Relaxed structures: P63/m Nb3Se4(10-10) on Fm-3m CaF2(111)

2 cells of Nb3Se4(10-10) on 5 of CaF2(111), with [0001] along [1-21]; the film is strained by −4.2% and −4.7% in the plane and +3.7% along its normal. The learned potential PET-MAD placed the film on the substrate, for up to three pairs of terminations. DFT then relaxed up to 6 Å on each side of the interface, with the rest of the substrate held and the rest of the film rigid, and the same atoms of each slab alone.

The interface (30 Ca, 60 F, 24 Nb and 32 Se atoms), relaxed in r2SCAN+rVV10:
146
Lattice="0 6.6465 0 -9.5934 -3.3233 0 0 0 50.4" pbc="T T F"
F -9.589 -3.321 7.258
F -7.67 0.002 7.258
F -3.833 0.002 7.258
F -5.752 3.325 7.258
F -1.914 3.325 7.258
Ca -7.673 -2.217 8.067
Ca -9.591 1.106 8.067
Ca -5.754 1.106 8.067
Ca -1.917 1.106 8.067
Ca -3.835 4.429 8.067
F -9.589 -1.108 8.857
F -5.752 -1.108 8.857
F -7.67 2.216 8.857
F -3.833 2.216 8.857
F -1.914 5.539 8.857
F -7.674 -2.216 10.399
F -5.756 1.107 10.399
F -1.918 1.107 10.399
F -3.837 4.43 10.399
F 0 4.43 10.399
Ca -5.76 -1.108 11.183
Ca -7.678 2.215 11.183
Ca -3.841 2.215 11.183
Ca -0.004 2.215 11.183
Ca -1.922 5.538 11.183
F -7.675 -0.002 11.972
F -3.837 -0.002 11.972
F -5.756 3.322 11.972
F -1.919 3.322 11.972
F 0 6.645 11.972
F -5.756 -1.108 13.543
F -7.675 2.215 13.543
F -3.837 2.216 13.543
F 0 2.215 13.543
F -1.919 5.539 13.543
Ca -7.675 0 14.326
Ca -3.837 0 14.326
Ca 0 0 14.326
Ca -5.756 3.323 14.326
Ca -1.919 3.323 14.326
F -7.675 -2.216 15.11
F -5.756 1.108 15.11
F -1.919 1.108 15.11
F -3.837 4.431 15.11
F 0 4.431 15.11
F -7.675 0 16.676
F -3.837 0 16.676
F 0 0 16.676
F -5.756 3.323 16.676
F -1.919 3.323 16.676
Ca -7.675 -2.216 17.46
Ca -5.756 1.108 17.46
Ca -1.919 1.108 17.46
Ca -3.837 4.431 17.46
Ca 0 4.431 17.46
F -5.756 -1.108 18.243
F -7.675 2.215 18.243
F -3.837 2.216 18.243
F 0 2.215 18.243
F -1.919 5.539 18.243
F -7.671 -2.212 19.811
F -9.582 1.138 19.794
F -5.729 1.114 19.796
F -1.956 1.125 19.8
F -3.858 4.376 19.775
Ca -0.025 2.277 20.529
Ca -1.948 5.543 20.548
Ca -5.777 -1.168 20.569
Ca -7.624 2.246 20.582
Ca -3.818 2.164 20.675
F -3.915 -0.154 21.333
F -7.626 0.068 21.323
F -0.052 0.055 21.27
F -1.948 3.414 21.355
F -5.681 3.283 21.464
F -9.527 -0.921 22.776
F -2.783 1.513 22.92
F -7.825 2.394 22.925
F -5.914 -1.241 22.975
F -1.901 5.529 22.998
Ca -0.149 0.189 23.505
F -5.517 1.261 23.486
Ca -3.934 -0.277 23.598
Ca -7.575 0.171 23.609
Ca -1.802 3.291 23.727
Ca -5.987 3.378 23.999
F -3.853 4.118 24.154
F -8.022 -2.015 24.484
F -9.523 1.249 24.507
F -1.02 1.551 25.086
Nb -8.823 -1.847 26.52
Se -6.445 1.486 26.504
Nb -9.022 1.484 26.587
Se -6.214 -1.832 26.847
Se -0.615 -0.145 27.982
Se -0.628 3.11 27.973
Nb -7.581 -0.153 28.216
Nb -7.57 3.123 28.225
Se -5.377 -0.163 29.931
Se -5.376 3.131 29.933
Se -8.226 -1.834 30.299
Se -8.238 1.483 30.311
Se -2.461 1.483 30.474
Se -2.45 4.807 30.464
Nb -0.588 -0.171 30.857
Nb -0.59 3.137 30.859
Nb -4.755 1.482 31.808
Nb -4.752 4.806 31.791
Nb -6.984 -0.174 31.983
Nb -6.984 3.15 31.983
Nb -1.561 1.48 32.939
Nb -1.561 4.803 32.939
Se -9.291 -0.183 33.316
Se -9.291 3.14 33.316
Se -3.517 -0.185 33.447
Se -3.517 3.139 33.447
Se -6.382 -1.831 33.859
Se -6.382 1.492 33.859
Nb -4.136 1.487 35.468
Nb -4.136 4.811 35.468
Se -1.555 1.457 35.846
Se -1.555 4.78 35.846
Se -5.407 -0.17 36.958
Se -5.407 3.153 36.958
Nb -2.827 -0.203 37.338
Nb -2.827 3.12 37.338
Se -0.658 -0.196 39.043
Se -0.658 3.127 39.043
Se -7.413 -1.854 39.321
Se -7.413 1.469 39.321
Se -3.524 1.466 39.335
Se -3.524 4.79 39.335
Nb -5.509 -0.192 39.732
Nb -5.509 3.131 39.732
Nb -0.072 1.467 40.921
Nb -0.072 4.79 40.921
Nb -2.339 -0.195 41.032
Nb -2.339 3.128 41.032
Nb -6.588 -1.86 41.737
Nb -6.588 1.463 41.737
Se -4.752 -0.197 42.302
Se -4.752 3.127 42.302
Se -8.377 -0.195 42.649
Se -8.377 3.129 42.649
Se -1.753 1.465 42.879
Se -1.753 4.788 42.879

The strained slab of P63/m Nb3Se4(10-10) alone (24 Nb and 32 Se atoms), relaxed in r2SCAN+rVV10:
56
Lattice="0 6.6465 0 -9.5934 -3.3233 0 0 0 30.24" pbc="T T F"
Nb -9.214 -1.75 6.941
Nb -9.214 1.575 6.941
Se -6.711 -1.749 7.079
Se -6.711 1.573 7.08
Se -0.992 -0.088 8.31
Se -0.991 3.235 8.309
Nb -7.957 -0.087 8.629
Nb -7.957 3.236 8.629
Se -5.753 -0.089 10.321
Se -5.753 3.234 10.321
Se -8.611 -1.749 10.71
Se -8.611 1.574 10.71
Se -2.829 1.572 10.859
Se -2.829 4.895 10.859
Nb -0.963 -0.09 11.249
Nb -0.963 3.233 11.249
Nb -5.13 -1.752 12.19
Nb -5.13 1.572 12.19
Nb -7.356 -0.085 12.377
Nb -7.356 3.238 12.377
Nb -1.933 1.569 13.332
Nb -1.933 4.892 13.332
Se -0.07 3.229 13.71
Se -0.07 6.552 13.71
Se -3.889 -0.096 13.84
Se -3.889 3.227 13.84
Se -6.754 -1.742 14.252
Se -6.754 1.581 14.252
Nb -4.507 1.576 15.861
Nb -4.507 4.9 15.861
Se -1.926 1.546 16.239
Se -1.926 4.869 16.239
Se -5.779 -0.081 17.352
Se -5.779 3.242 17.352
Nb -3.199 -0.114 17.731
Nb -3.199 3.209 17.731
Se -1.03 -0.107 19.437
Se -1.03 3.216 19.437
Se -7.785 -1.765 19.714
Se -7.785 1.558 19.714
Se -3.896 1.555 19.728
Se -3.896 4.878 19.728
Nb -5.881 -0.103 20.125
Nb -5.881 3.22 20.125
Nb -0.444 1.556 21.315
Nb -0.444 4.879 21.315
Nb -2.711 -0.107 21.425
Nb -2.711 3.217 21.425
Nb -6.96 -1.771 22.13
Nb -6.96 1.552 22.13
Se -5.124 -0.108 22.695
Se -5.124 3.215 22.695
Se -8.749 -0.106 23.043
Se -8.749 3.217 23.043
Se -2.125 1.554 23.273
Se -2.125 4.877 23.273

The interface (30 Ca, 60 F, 24 Nb and 32 Se atoms), relaxed in r2SCAN+rVV10:
146
Lattice="0 6.6465 0 -9.5934 -3.3233 0 0 0 50.4" pbc="T T F"
F -9.589 -3.321 7.366
F -7.67 0.002 7.366
F -3.833 0.002 7.366
F -5.752 3.325 7.366
F -1.914 3.325 7.366
Ca -7.673 -2.217 8.175
Ca -9.591 1.106 8.175
Ca -5.754 1.106 8.175
Ca -1.917 1.106 8.175
Ca -3.835 4.429 8.175
F -9.589 -1.108 8.965
F -5.752 -1.108 8.965
F -7.67 2.216 8.965
F -3.833 2.216 8.965
F -1.914 5.539 8.965
F -7.674 -2.216 10.507
F -5.756 1.107 10.507
F -1.918 1.107 10.507
F -3.837 4.43 10.507
F 0 4.43 10.507
Ca -5.76 -1.108 11.291
Ca -7.678 2.215 11.291
Ca -3.841 2.215 11.291
Ca -0.004 2.215 11.291
Ca -1.922 5.538 11.291
F -7.675 -0.002 12.08
F -3.837 -0.002 12.08
F -5.756 3.322 12.08
F -1.919 3.322 12.08
F 0 6.645 12.08
F -5.756 -1.108 13.651
F -7.675 2.215 13.651
F -3.837 2.216 13.651
F 0 2.215 13.651
F -1.919 5.539 13.651
Ca -7.675 0 14.434
Ca -3.837 0 14.434
Ca 0 0 14.434
Ca -5.756 3.323 14.434
Ca -1.919 3.323 14.434
F -7.675 -2.216 15.218
F -5.756 1.108 15.218
F -1.919 1.108 15.218
F -3.837 4.431 15.218
F 0 4.431 15.218
F -7.675 0 16.784
F -3.837 0 16.784
F 0 0 16.784
F -5.756 3.323 16.784
F -1.919 3.323 16.784
Ca -7.675 -2.216 17.568
Ca -5.756 1.108 17.568
Ca -1.919 1.108 17.568
Ca -3.837 4.431 17.568
Ca 0 4.431 17.568
F -5.756 -1.108 18.351
F -7.675 2.215 18.351
F -3.837 2.216 18.351
F 0 2.215 18.351
F -1.919 5.539 18.351
F -7.676 -2.189 19.916
F -5.729 1.064 19.912
F -1.932 1.085 19.919
F -3.839 4.432 19.903
F -0.003 4.475 19.91
Ca -3.831 2.188 20.637
Ca -9.573 -1.06 20.678
Ca -7.682 2.252 20.687
Ca -1.901 5.537 20.719
Ca -5.796 -1.133 20.76
F -5.713 3.257 21.41
F -1.929 3.33 21.421
F -7.675 0.109 21.468
F -0.008 0.105 21.496
F -3.85 -0.15 21.587
F -3.742 2.085 22.908
F -9.585 -0.892 22.997
F -7.718 2.371 23.036
F -6.427 -1.504 23.12
F -1.564 5.424 23.166
Ca -5.659 3.138 23.7
Ca -1.989 3.252 23.711
Ca -3.699 -0.012 23.848
F -3.876 4.435 23.838
Ca -9.515 -3.141 23.878
Ca -7.747 0.133 23.887
F -5.702 0.937 24.102
F -1.863 1.128 24.44
F -8.648 -1.558 25.322
F -8.894 1.7 25.258
Se -3.976 1.807 26.669
Se -3.964 5.134 26.697
Se -6.797 3.43 26.838
Se -6.799 0.124 26.901
Se -1.018 0.119 27.203
Se -1.016 3.425 27.156
Nb -8.713 1.769 27.547
Nb -8.69 -1.548 27.556
Nb -3.307 0.147 28.529
Nb -3.304 3.446 28.524
Nb -5.645 -1.542 28.605
Nb -5.648 1.801 28.598
Nb -0.162 3.453 29.644
Nb -0.159 0.13 29.654
Se -7.88 1.79 30.047
Se -7.88 -1.531 30.056
Se -2.099 1.793 30.182
Se -2.103 5.113 30.175
Se -4.994 0.127 30.491
Se -4.989 3.449 30.492
Nb -2.815 0.123 32.182
Nb -2.815 3.446 32.182
Se -0.234 0.154 32.56
Se -0.234 3.477 32.56
Se -4.087 1.781 33.673
Se -4.087 5.104 33.673
Nb -1.506 1.814 34.052
Nb -1.506 5.137 34.052
Se -8.847 -1.509 35.663
Se -8.847 1.814 35.663
Se -2.121 0.139 36.071
Se -2.121 3.462 36.071
Se -5.939 0.143 36.206
Se -5.939 3.466 36.206
Nb -4.073 1.806 36.583
Nb -4.073 5.13 36.583
Nb -8.25 0.151 37.538
Nb -8.25 3.474 37.538
Nb -0.869 1.811 37.729
Nb -0.869 5.134 37.729
Nb -5.04 0.149 38.675
Nb -5.04 3.472 38.675
Se -3.174 1.81 39.052
Se -3.174 5.133 39.052
Se -6.997 -1.513 39.199
Se -6.997 1.81 39.199
Se -0.278 0.15 39.603
Se -0.278 3.473 39.603
Nb -7.637 0.148 41.23
Nb -7.637 3.471 41.23
Se -5.007 0.145 41.575
Se -5.007 3.468 41.575
Se -8.888 -1.514 42.795
Se -8.888 1.809 42.795
Nb -6.398 -1.513 42.949
Nb -6.398 1.81 42.949

The strained slab of P63/m Nb3Se4(10-10) alone (24 Nb and 32 Se atoms), relaxed in r2SCAN+rVV10:
56
Lattice="0 6.6465 0 -9.5934 -3.3233 0 0 0 30.24" pbc="T T F"
Se -3.884 1.827 6.932
Se -3.884 5.15 6.932
Se -6.805 0.167 7.143
Se -6.805 3.491 7.144
Se -0.831 0.161 7.503
Se -0.831 3.484 7.503
Nb -8.584 -1.499 8.072
Nb -8.584 1.824 8.072
Nb -3.221 0.17 8.778
Nb -3.22 3.493 8.779
Nb -5.561 -1.498 8.872
Nb -5.561 1.825 8.872
Nb -0.067 0.172 10.072
Nb -0.068 3.496 10.072
Se -7.763 -1.488 10.522
Se -7.763 1.836 10.521
Se -2.038 1.828 10.49
Se -2.038 5.151 10.49
Se -4.901 0.166 10.751
Se -4.901 3.489 10.751
Nb -2.777 0.158 12.509
Nb -2.777 3.482 12.509
Se -0.196 0.189 12.887
Se -0.196 3.513 12.887
Se -4.049 1.816 14
Se -4.049 5.139 14
Nb -1.468 1.849 14.379
Nb -1.468 5.172 14.379
Se -8.809 -1.474 15.99
Se -8.809 1.85 15.99
Se -2.083 0.174 16.398
Se -2.083 3.498 16.398
Se -5.902 0.178 16.533
Se -5.902 3.501 16.533
Nb -4.036 1.842 16.91
Nb -4.036 5.165 16.91
Nb -8.212 0.186 17.865
Nb -8.212 3.51 17.865
Nb -0.831 1.846 18.056
Nb -0.831 5.169 18.056
Nb -5.002 0.184 19.002
Nb -5.002 3.507 19.002
Se -3.136 1.845 19.379
Se -3.136 5.168 19.379
Se -6.959 -1.478 19.526
Se -6.959 1.846 19.526
Se -0.24 0.185 19.93
Se -0.24 3.509 19.93
Nb -7.599 0.183 21.557
Nb -7.599 3.506 21.557
Se -4.969 0.18 21.902
Se -4.969 3.504 21.902
Se -8.85 -1.479 23.122
Se -8.85 1.844 23.122
Nb -6.361 -1.478 23.276
Nb -6.361 1.845 23.276
